Relaxed structures: amorphous Sn68In18W8Zn6 oxide

A learned potential made each cell by melting and quenching, and DFT then relaxed it at 0 K.

A cell of the glass, with its volume free (In6O66Sn23W3Zn2), relaxed in r2SCAN+rVV10:
100
Lattice="10.927 0 0 0 10.927 0 0 0 10.927" pbc="T T T"
Sn 0.333 0.727 0.075
O 5.52 8.957 0.134
Sn 7.324 9.879 0.129
In 5.928 6.881 0.317
O 10.442 9.829 0.355
O 8.245 0.757 0.537
Sn 3.604 9.746 0.506
O 8.326 8.043 0.666
O 10.581 4.24 0.827
Sn 2.083 6.424 1.096
O 2.604 4.485 1.305
In 9.017 6.107 1.282
O 0.085 7.22 1.26
O 1.83 10.753 1.397
W 3.953 3.236 1.482
O 7.013 5.558 1.46
O 2.665 8.251 1.624
O 10.522 1.724 1.726
O 2.909 1.963 2.086
In 0.575 9.079 2.086
O 7.293 9.988 2.114
O 5.597 2.575 2.205
O 4.319 10.212 2.422
W 10.417 3.461 2.523
In 8.704 0.582 2.668
O 5.39 7.486 2.686
O 9.475 4.979 2.949
O 2.062 6.406 3.207
Sn 2.825 0.315 3.308
O 4.209 4.243 3.266
Zn 6.608 6.003 3.276
O 10.282 10.274 3.252
O 0.989 3.702 3.409
O 8.996 2.581 3.512
In 3.488 7.971 3.577
Sn 6.363 9.052 3.58
O 1.917 9.449 3.937
O 7.722 7.54 4.115
Sn 5.544 2.79 4.225
O 7.186 10.758 4.349
Sn 2.72 4.973 4.368
O 4.098 1.368 4.593
O 6.68 4.59 4.594
O 1.57 0.977 4.8
O 4.759 9.052 4.903
O 10.724 8.174 5.099
Sn 0.254 10.14 5.064
O 7.112 2.089 5.339
O 3.94 6.37 5.272
Sn 8.454 3.642 5.402
O 9.664 5.309 5.502
O 9.494 0.283 5.618
Sn 9.108 7.243 5.555
O 4.502 3.566 5.805
O 1.955 4.018 5.874
W 7.672 0.17 6.136
Sn 2.858 2.11 6.114
O 10.041 2.769 6.162
Sn 5.584 5.146 6.472
O 6.116 7.106 6.54
O 7.95 9.269 6.511
Zn 0.192 4.301 6.584
Sn 4.321 8.153 6.676
O 5.989 0.087 6.785
O 0.591 10.305 7.005
O 7.407 4.391 7.102
O 3.351 9.938 7.277
In 10.522 1.209 7.493
O 8.764 6.886 7.507
O 1.504 2.07 7.574
O 2.728 7.358 7.646
O 8.255 1.17 7.657
O 4.063 1.709 7.804
Sn 7.232 8.072 8.078
O 4.769 5.275 8.222
O 5.416 8.861 8.311
O 10.279 4.345 8.366
Sn 1.727 9.325 8.427
Sn 4.888 10.846 8.441
O 0.143 8.2 8.705
Sn 8.371 5.158 8.761
O 2.318 4.112 8.903
Sn 3.17 5.967 9.07
Sn 2.744 2.031 9.303
O 8.322 9.246 9.343
O 1.451 0.195 9.41
O 6.939 6.541 9.388
O 10.015 1.508 9.547
O 6.504 0.358 9.637
Sn 8.01 1.713 9.668
O 7.801 3.621 9.912
Sn 0.536 4.265 9.939
O 2.786 8.662 9.987
O 3.906 0.384 10.152
O 1.397 6.093 10.17
O 9.554 6.088 10.165
Sn 9.907 8.142 10.232
O 1.344 2.497 10.663
O 4.222 2.943 10.67
O 3.959 6.269 10.917

A cell of the glass, with its volume free (In6O66Sn23W3Zn2), relaxed in r2SCAN+rVV10:
100
Lattice="10.8408 0 0 0 10.8408 0 0 0 10.8408" pbc="T T T"
Sn 1.057 9.837 0.02
O 0.5 2.836 0.084
O 2.233 0.664 0.227
O 5.754 7.344 0.174
O 1.915 6.829 0.273
O 7.899 2.065 0.383
Sn 1.529 4.788 0.573
O 7.948 9.52 0.617
Sn 9.366 3.595 0.769
O 4.003 9.014 0.929
Sn 4.152 0.302 1.009
Sn 9.208 7.895 1.129
O 10.526 10.823 1.085
Sn 8.568 0.453 1.264
O 5.666 4.306 1.276
O 10.563 5.048 1.504
Sn 6.145 8.603 1.728
Sn 1.043 1.491 1.855
O 1.649 9.141 1.893
Sn 2.938 7.568 1.976
O 9.813 2.109 2.149
O 1.871 3.3 2.114
O 2.958 5.566 2.066
O 5.779 10.659 2.191
O 8.158 4.465 2.346
O 7.679 7.615 2.431
O 2.993 0.861 2.591
O 10.387 7.57 2.691
W 6.34 4.086 2.869
O 4.755 7.863 3.025
O 6.782 2.318 3.073
O 8.264 0.083 3.221
In 9.785 5.575 3.479
O 0.425 0.496 3.621
Sn 2.633 4.35 3.615
O 4.561 3.588 3.662
In 0.815 9.191 3.814
O 6.333 5.479 4.018
Sn 6.286 0.675 4.106
Sn 9.462 1.453 4.141
O 2.518 7.573 4.114
O 0.874 5.135 4.283
O 9.852 3.392 4.444
Zn 2.871 0.907 4.525
Sn 4.237 8.44 4.909
O 5.803 9.779 4.878
O 2.195 2.75 5.096
O 2.556 9.933 5.134
O 4.695 1.432 5.22
O 8.693 6.155 5.335
O 0.116 7.911 5.266
O 7.791 1.296 5.379
O 3.371 5.15 5.361
Sn 4.323 3.35 5.786
In 1.611 6.4 5.783
O 5.953 7.473 5.755
O 10.462 1.305 5.939
Sn 0.325 3.3 5.957
O 6.38 3.628 6.018
Sn 6.777 5.673 6.009
Sn 9.421 7.722 6.41
O 8.289 9.257 6.541
Sn 6.341 9.207 6.865
O 0.42 4.988 6.955
O 4.263 8.947 6.98
Sn 7.508 2.204 7.149
O 9.105 3.448 7.133
O 0.17 9.88 7.187
O 5.069 5.458 7.283
In 2.342 9.697 7.298
O 6.221 0.318 7.391
O 1.843 7.58 7.421
O 3.665 3.354 7.732
W 10.467 0.661 7.757
O 0.701 2.296 7.806
O 7.752 5.866 7.839
O 10.046 7.029 8.149
O 3.081 0.723 8.215
O 8.747 0.827 8.169
Sn 9.676 4.97 8.375
O 6.264 8.159 8.601
O 6.253 2.562 8.657
Sn 4.975 0.999 8.799
W 4.234 4.898 8.773
O 3.483 6.48 9.119
Sn 1.04 7.201 9.24
O 0.363 0.39 9.395
In 2.013 2.176 9.44
O 2.258 9.006 9.452
O 0.494 5.287 9.606
Sn 7.026 6.607 9.613
O 5.761 4.939 9.747
In 4.39 8.412 9.672
O 8.638 4.09 9.841
O 2.933 4.037 10.033
O 5.111 10.338 10.074
O 10.605 8.395 10.445
Zn 6.306 3.056 10.613
O 8.654 6.556 10.637
O 4.629 1.923 10.676

A cell of the glass, with its volume free (In6O63Sn23W2Zn2), relaxed in r2SCAN+rVV10:
96
Lattice="10.7484 0 0 0 10.7484 0 0 0 10.7484" pbc="T T T"
O 10.569 1.311 0.07
O 6.21 7.469 0.206
O 2.468 0.785 0.482
O 9.627 3.82 0.527
O 3.845 8.811 0.642
O 4.544 4.459 1
Sn 4.144 0.033 1.12
O 1.36 3.857 1.436
Sn 8.14 4.879 1.478
Sn 4.834 6.464 1.506
O 8.925 6.935 1.54
Sn 7.03 1.224 1.639
O 2.765 6.713 1.609
O 5.055 1.775 1.695
In 7.229 8.557 1.667
Sn 10.511 2.4 1.897
O 6.04 10.228 1.934
O 7.162 3.164 2.211
O 8.922 1.168 2.299
O 6.514 5.582 2.389
O 0.37 9.076 2.531
Sn 5.329 3.688 2.864
Sn 2.164 5.327 2.888
O 5.265 7.852 2.879
O 9.46 3.742 3.114
O 0.318 6.025 3.073
O 3.291 10.372 3.093
O 0.953 1.526 3.241
O 4.107 5.187 3.346
O 8.352 8.926 3.336
Sn 9.904 7.665 3.378
Sn 1.267 10.38 3.661
O 4.036 2.402 3.844
O 6.676 1.007 3.972
Sn 4.765 0.462 4.227
O 1.496 4.005 4.241
O 8.865 6.228 4.409
In 8.15 2.488 4.457
Sn 10.314 4.819 4.622
O 2.699 6.808 4.614
Sn 4.596 7.681 4.725
O 6.343 3.698 4.758
In 7.684 10.027 4.95
O 0.302 8.059 5.014
O 5.572 9.519 5.015
Sn 2.6 2.612 5.201
O 8.98 0.795 5.466
O 1.17 0.014 5.605
O 5.686 6.369 5.739
O 3.525 0.877 5.761
O 9.358 3.55 5.798
Zn 7.66 6.69 5.812
O 3.234 8.667 5.931
O 0.547 5.735 6.141
W 1.619 7.427 6.144
O 8.231 8.493 6.207
O 3.582 3.927 6.46
Sn 5.633 4.4 6.493
O 1.164 2.777 6.574
In 10.515 1.101 6.864
Sn 2.785 10.209 7.137
O 7.601 5.229 7.261
O 1.219 8.724 7.324
O 6.192 2.515 7.415
Sn 1.685 4.522 7.456
O 2.425 6.38 7.52
O 4.733 0.149 7.729
Zn 9.034 3.913 7.697
In 8.322 9.009 8.15
O 1.744 0.78 8.196
O 7.366 0.15 8.333
O 9.386 2.138 8.313
O 6.314 7.972 8.32
O 5.33 5.097 8.385
O 10.705 4.566 8.555
O 10.079 10.308 8.625
W 5.805 1.22 8.66
O 3.182 8.971 8.889
Sn 7.06 6.188 9.015
O 8.839 7.19 9.055
O 2.35 4.078 9.376
O 4.697 2.37 9.577
Sn 8.878 0.808 9.72
Sn 5.013 8.648 9.654
Sn 4.266 4.314 9.837
Sn 1.181 0.107 9.942
O 4 6.513 10.095
O 5.335 10.587 10.148
O 7.224 1.675 10.399
Sn 0.589 4.512 10.431
O 7.267 4.858 10.408
O 0.702 6.49 10.517
Sn 2.364 7.641 10.527
O 0.914 9.021 10.593
In 9.865 7.976 10.68
O 8.456 9.609 10.746

A cell of the glass, with its volume free (In6O66Sn23W3Zn2), relaxed in r2SCAN+rVV10:
100
Lattice="10.8001 0 0 0 10.8001 0 0 0 10.8001" pbc="T T T"
O 8.478 6.225 0.022
O 2.457 4.759 0.102
Sn 2.031 2.742 0.177
O 3.187 9.809 0.158
O 5.787 0.109 0.25
Sn 9.929 0.157 0.363
Sn 5.407 2.051 0.484
Sn 7.878 4.353 0.707
O 2.036 7.302 0.866
O 0.018 9.167 0.937
O 0.313 2.049 1.049
Zn 9.539 7.56 1.023
In 5.048 9.106 1.055
O 8.231 9.204 1.29
O 3.52 2.075 1.427
Sn 3.107 5.796 1.704
O 4.549 7.205 1.735
Sn 1.861 9.2 1.66
O 6.453 2.944 1.935
O 9.125 3.865 2.176
O 7.148 5.756 2.194
O 9.241 0.497 2.294
O 1.475 0.221 2.374
O 3.899 9.932 2.713
W 7.69 9.883 2.84
O 6.547 0.484 2.88
O 4.412 4.87 2.888
O 1.668 5.251 2.932
O 9.808 6.751 2.852
O 6.374 8.571 2.894
Sn 10.744 1.665 3.119
Sn 3.086 1.057 3.236
Sn 5.698 6.492 3.3
Sn 8.569 5.219 3.549
O 1.72 8.318 3.552
O 1.742 2.524 3.68
Sn 6.459 2.317 3.866
O 4.459 2.253 4.069
Sn 0.606 6.502 4.115
O 8.581 9.479 4.339
In 3.059 4.039 4.413
O 7.084 4.083 4.509
O 4.293 7.204 4.509
O 10.791 0.169 4.581
O 9.483 2.395 4.576
Sn 4.018 9.152 4.623
O 10.007 5.115 4.923
O 7.344 6.555 4.925
O 2.751 10.708 4.944
Sn 1.105 9.488 5.3
O 5.785 9.475 5.304
O 7.18 1.254 5.434
O 10.656 7.909 5.401
O 1.888 5.602 5.471
O 4.525 4.924 5.648
In 9.144 0.51 5.8
In 8.522 8.01 5.936
Sn 9.862 3.562 6.232
O 2.802 8.47 6.216
In 6.465 5.014 6.445
Sn 3.443 6.486 6.397
O 4.676 1.226 6.51
O 0.821 2.618 6.509
Sn 6.202 10.758 6.702
O 8.015 9.853 6.99
O 3.076 3.266 7.071
O 8.057 3.771 7.118
O 0.212 10.182 7.055
O 5.177 6.784 7.39
O 9.515 1.666 7.616
O 10.466 4.921 7.629
O 5.565 3.588 7.831
Zn 1.459 4.218 7.762
O 9.392 7.552 7.765
W 4.307 2.347 7.872
Sn 0.781 1.23 8.006
O 2.562 5.759 8.112
O 2.759 0.618 8.156
O 7.267 6.126 8.346
O 5.267 9.729 8.27
O 6.591 1.166 8.366
O 1.717 8.534 8.726
Sn 10.556 8.927 8.691
Sn 8.038 2.53 8.815
Sn 3.372 9.668 8.927
Sn 9.282 5.845 8.964
O 1.204 2.821 9.212
W 5.745 6.873 9.234
O 3.946 7.659 9.49
O 0.447 0.04 9.614
In 7.163 10.24 9.573
Sn 2.042 6.745 9.716
O 4.009 2.317 9.777
O 9.09 3.947 9.82
O 0.036 6.925 9.81
O 9.048 9.446 9.816
O 6.663 3.268 10.249
O 8.414 1.157 10.328
O 5.335 5.58 10.292
O 6.389 8.259 10.263

A cell of the glass, with its volume free (In6O66Sn23W3Zn2), relaxed in r2SCAN+rVV10:
100
Lattice="10.8078 0 0 0 10.8078 0 0 0 10.8078" pbc="T T T"
O 1.787 4.81 0.008
In 5.212 3.021 0.248
O 10.132 6.103 0.316
O 1.931 9.54 0.275
W 9.002 10.511 0.405
O 4.021 6.952 0.499
O 5.389 0.924 0.594
O 6.878 4.251 0.678
Sn 5.74 7.93 1.048
Sn 0.239 8.078 1.006
O 2.801 1.24 1.068
Sn 8.193 2.819 1.159
Sn 0.19 4.352 1.218
In 8.22 5.971 1.44
O 7.515 10.069 1.483
O 3.766 3.733 1.745
Sn 3.032 5.654 1.699
O 9.224 1.214 1.891
O 10.054 9.666 1.943
O 0.781 2.636 2.017
O 1.701 7.229 2.075
O 9.225 4.222 2.298
O 4.918 9.273 2.316
O 6.787 2.125 2.415
O 7.094 7.364 2.449
Sn 5.885 0.261 2.529
O 9.905 7.181 2.666
Sn 2.717 2.295 2.902
O 1.383 4.938 2.859
O 4.455 6.468 2.982
O 2.421 9.312 3.292
O 1.372 0.799 3.406
O 4.449 1.394 3.42
Sn 10.39 1.647 3.407
In 8.428 8.849 3.357
Sn 0.704 6.576 3.896
Sn 3.967 8.346 3.925
Zn 5.898 2.776 3.994
O 6.879 10.267 4.124
O 7.448 5.252 4.398
O 4.63 4.133 4.546
Sn 1.139 9.995 4.539
Sn 5.641 5.866 4.647
O 10.016 10.759 4.6
O 5.778 7.845 4.712
O 2.228 2.87 4.785
O 2.593 6.924 4.835
O 10.254 2.736 5.033
O 0.285 8.255 5.03
O 7.244 2.565 5.316
O 10.129 5.779 5.287
O 8.391 8.536 5.425
In 8.722 4.074 5.519
O 4.252 9.577 5.593
Sn 6.357 9.348 6.048
Sn 3.644 3.267 6.112
O 1.652 0.095 6.217
Zn 0.9 2.027 6.243
O 4.657 1.499 6.338
O 4.901 6.242 6.542
Sn 9.804 7.444 6.452
In 9.356 10.681 6.605
O 7.372 0.207 6.857
In 2.729 7.049 6.892
Sn 6.576 2.081 7.132
Sn 3.448 10.732 7.122
O 5.401 3.817 7.157
O 2.895 4.815 7.336
O 0.733 6.849 7.417
O 2.424 2.314 7.502
O 8.326 3.221 7.634
O 6.736 8.082 7.557
O 10.431 1.298 7.67
O 9.606 8.997 7.771
O 5.205 10.236 7.889
O 2.753 8.921 7.976
W 4.973 5.33 8.215
O 9.065 6.494 8.269
O 0.257 4.24 8.474
O 3.803 6.683 8.801
Sn 9.741 2.624 8.937
O 6.5 5.518 8.937
Sn 2.192 3.703 8.979
Sn 8.043 8.128 9.004
O 6.014 1.933 9.076
Sn 0.033 6.133 9.148
O 3.023 0.412 9.267
O 4.139 4.057 9.558
Sn 5.813 0.026 9.655
O 7.691 10.032 9.723
O 1.135 2.218 9.902
Sn 3.123 8.273 9.876
O 1.251 7.417 10.088
O 8.398 1.393 10.407
O 4.948 9.117 10.358
O 10.731 0.231 10.625
W 1.819 0.572 10.582
O 9.509 8.746 10.551
O 9.64 3.575 10.666
O 7.24 7.264 10.674

A cell of the glass, with its volume free (In6O66Sn23W3Zn2), relaxed in r2SCAN+rVV10:
100
Lattice="10.9531 0 0 0 10.9531 0 0 0 10.9531" pbc="T T T"
Sn 10.33 5.716 0.334
O 5.197 0.358 0.391
Sn 6.774 1.698 0.466
O 10.677 9.647 0.548
Sn 3.617 1.594 0.647
O 8.048 3.315 0.639
O 10.931 3.859 0.726
O 6.413 8.935 0.781
O 2.661 3.4 0.933
O 8.448 6.236 0.943
W 4.697 9.388 1.125
In 8.427 9.551 1.121
O 8.361 0.652 1.201
Sn 9.658 2.319 1.447
O 3.089 10.438 1.529
Sn 1.136 10.617 1.506
In 6.864 4.764 1.684
O 0.278 6.362 1.943
O 4.11 7.911 1.95
O 0.359 1.319 2.215
O 4.896 4.981 2.442
O 6.478 2.318 2.451
O 3.691 1.75 2.659
O 8.95 8.624 2.773
O 5.331 10.298 2.834
Sn 3.235 3.768 2.886
Sn 10.605 7.732 3.141
O 0.971 9.344 3.078
O 9.551 2.885 3.368
O 7.934 5.104 3.395
O 2.67 5.633 3.581
Sn 4.359 6.624 3.557
O 6.258 7.37 3.587
Sn 5.369 1.353 3.771
O 1.606 3.467 4.029
In 0.273 2.015 4.319
Zn 7.906 3.355 4.289
O 7.472 10.096 4.324
O 9.928 0.358 4.354
O 4.557 3.101 4.539
Sn 5.739 9.158 4.511
Zn 2.109 9.006 4.625
O 0.955 7.262 4.741
O 3.893 8.377 4.659
O 9.433 7.058 4.812
Sn 7.54 6.328 4.916
O 7.301 1.622 5.051
O 4.982 0.04 5.302
In 1.476 5.155 5.29
W 8.506 0.175 5.38
O 4.641 6.018 5.548
O 6.918 4.509 5.701
O 1.553 1.225 5.951
O 6.726 7.944 6.047
O 10.713 3.989 6.208
Sn 4.996 4.14 6.21
Sn 10.617 7.882 6.248
O 0.978 9.454 6.219
O 9.211 9.519 6.153
O 2.828 4.166 6.662
O 9.6 1.181 6.791
O 8.771 5.817 6.923
O 7.284 10.856 7.15
O 4.809 2.332 7.185
O 0.604 6.2 7.159
Sn 0.406 0.116 7.303
Sn 5.356 0.398 7.264
In 5.077 7.129 7.316
Sn 2.651 2.291 7.421
O 4.958 9.352 7.61
W 9.913 4.713 7.682
In 7.896 8.905 7.761
O 3.024 7.513 7.936
O 9.812 7.96 8.046
O 3.457 0.417 8.095
O 5.144 5.055 8.061
O 8.884 3.331 8.161
O 0.895 1.806 8.369
Sn 3.219 9.414 8.634
O 6.653 7.517 8.67
O 9.808 10.527 8.692
Sn 8.962 1.413 8.806
Sn 1.789 6.145 8.828
O 1.281 9.755 8.847
O 0.555 4.467 9.02
O 2.996 3.059 9.314
O 7.134 1.223 9.475
O 9.282 5.637 9.485
Sn 10.575 8.867 9.677
Sn 4.515 4.459 9.883
Sn 7.611 6.659 10.13
Sn 1.076 2.801 10.24
O 3.108 5.773 10.199
O 0.57 7.106 10.157
O 8.61 8.519 10.222
O 10.152 1.835 10.394
O 3.973 9.041 10.409
O 6.093 5.476 10.746
O 1.846 0.988 10.876
O 5.158 2.889 10.941
